Relaxed surfaces of ZnSiAsP (Cc)

Miller indices refer to the conventional cell with roughly a = 7.8 Å, b = 7.8 Å, c = 6.6 Å, beta = 126.0°. A slab's termination, or an adsorbate's site, needn't be the most stable one. Unless it was free, the lattice is the bulk crystal's, which may come from another functional.

A (11-1) slab (12 As, 12 P, 12 Si and 12 Zn atoms), relaxed in r2SCAN with the first 20 atoms held:
48
Lattice="6.5757 0 0 -2.0381 10.0051 0 0 0 28.6293" pbc="T T F"
Zn 1.285 0.294 11.259
Zn 3.554 5.297 11.259
As 4.56 3.145 11.866
As 0.253 8.148 11.866
Zn 0.266 3.684 12.569
Zn 2.535 8.687 12.569
P 1.341 1.674 13.179
P 3.61 6.676 13.179
Si 3.491 2.143 13.709
Si -0.816 7.146 13.709
P 4.629 0.279 14.313
P 0.322 5.281 14.313
Si 0.203 0.701 14.881
Si 2.472 5.704 14.881
As 3.541 3.695 15.484
As -0.766 8.697 15.484
Zn -0.753 4.272 16.155
Zn 1.516 9.274 16.155
As 0.253 2.12 16.763
As 2.522 7.123 16.763
As 2.04 4.954 7.191
Zn 4.299 4.509 8.029
Zn 0.287 0.228 8.08
P 1.612 7.19 8.071
P 5.728 2.571 8.242
Si 3.662 8.169 8.717
Si 1.225 3.4 8.88
P 2.261 1.398 9.274
P 4.804 6.334 9.426
Si 4.465 1.684 9.96
Si 0.373 6.712 9.971
As 3.468 9.66 10.599
As 1.282 4.743 10.749
Zn 2.549 2.736 17.501
Zn 4.807 7.672 17.45
P 3.52 0.635 18.032
P -0.642 5.652 17.994
Si 5.624 1.191 18.61
Si 1.452 6.131 18.629
P -1.844 9.323 19.156
P 2.734 4.343 19.39
Si 5.014 4.75 19.817
Si 2.268 0.029 19.852
Zn 1.606 2.443 20.355
As 5.732 2.579 20.528
As 1.123 7.698 20.494
Zn 3.825 7.808 20.72
As -0.916 6.379 21.547

A (22-3) slab (12 As, 12 P, 12 Si and 12 Zn atoms), relaxed in r2SCAN with the first 16 atoms held:
48
Lattice="5.493 0 0 0.0576 15.2729 0 0 0 23.6533" pbc="T T F"
As 0.669 1.585 10.81
Si 4.832 14.957 10.817
Zn 4.694 3.543 10.856
As 0.745 5.448 10.853
Zn 4.805 7.43 10.924
P 0.699 9.34 10.922
Si 4.876 11.18 10.858
P 0.611 13.085 10.851
Si 2.055 9.284 12.737
As 3.443 11.185 12.73
Zn 2.028 1.758 12.843
P 3.415 3.667 12.842
Si 2.099 5.508 12.778
P 3.327 7.413 12.77
Zn 1.975 13.143 12.776
As 3.519 15.048 12.773
As 0.898 12.846 6.643
As 0.994 1.543 6.766
P 0.689 9.147 6.84
P 0.807 5.477 7.026
Si 5.265 11.085 7.433
Zn 5.241 14.88 7.415
Zn 5.15 3.42 7.47
Si 5.212 7.307 7.571
Si 2.033 1.581 8.834
P 3.326 3.465 8.925
Si 2.057 5.311 8.889
As 3.376 7.274 8.915
Zn 1.973 9.249 8.909
As 3.502 11.151 8.942
Zn 2.011 13.151 8.902
P 3.467 15.018 8.979
P 0.542 1.749 14.69
As 0.662 5.504 14.686
As 0.716 9.347 14.678
P 0.635 13.243 14.734
Si 4.868 15.142 14.716
Si 4.708 3.611 14.76
Zn 4.631 7.428 14.765
Zn 4.796 11.324 14.792
Si 2.398 13.144 16.029
Zn 2.32 1.845 16.178
Si 2.501 9.351 16.161
Zn 2.517 5.67 16.282
As 3.582 15.006 16.703
P 3.371 11.314 16.77
As 3.728 3.668 16.859
P 3.568 7.681 16.928

A (221) slab (12 As, 12 P, 12 Si and 12 Zn atoms), relaxed in r2SCAN with the first 16 atoms held:
48
Lattice="5.493 0 0 0.0717 15.3656 0 0 0 23.5968" pbc="T T F"
Zn 1.985 2.364 10.834
P 0.622 4.29 10.831
As 0.741 8.174 10.787
Si 2.174 10.045 10.835
As 0.821 11.97 10.83
Si 2.134 13.928 10.794
P 0.706 0.375 10.902
Zn 2.1 6.136 10.901
Si 4.883 0.387 12.743
As 3.529 2.312 12.738
Si 4.842 4.27 12.703
Zn 4.766 8.071 12.742
P 3.402 9.998 12.739
As 3.521 13.881 12.695
P 3.486 6.083 12.81
Zn 4.88 11.843 12.809
As 0.625 12.178 6.638
As 0.68 0.558 6.778
P 0.424 8.265 6.844
P 0.592 4.274 7.034
Zn 1.643 6.384 7.399
Zn 1.697 10.12 7.438
Si 1.737 13.935 7.463
Si 1.729 2.473 7.564
Si 4.912 8.233 8.796
Zn 4.847 11.975 8.816
Zn 4.837 0.374 8.946
As 3.544 2.439 8.917
Si 4.878 4.399 8.925
As 3.531 6.299 8.905
P 3.416 13.915 8.935
P 3.501 10.034 8.973
P 0.635 0.366 14.633
As 0.747 4.227 14.634
Si 2.127 9.933 14.624
Si 2.234 6.083 14.742
As 0.824 7.998 14.657
P 0.851 11.825 14.675
Zn 2.081 13.826 14.698
Zn 2.154 2.223 14.798
Si 4.603 11.86 15.984
Si 4.423 0.406 16.075
Zn 4.359 4.107 16.204
Zn 4.476 7.864 16.197
As 3.363 10.032 16.64
P 3.182 6.032 16.723
As 3.553 13.763 16.783
P 3.378 2.076 16.877
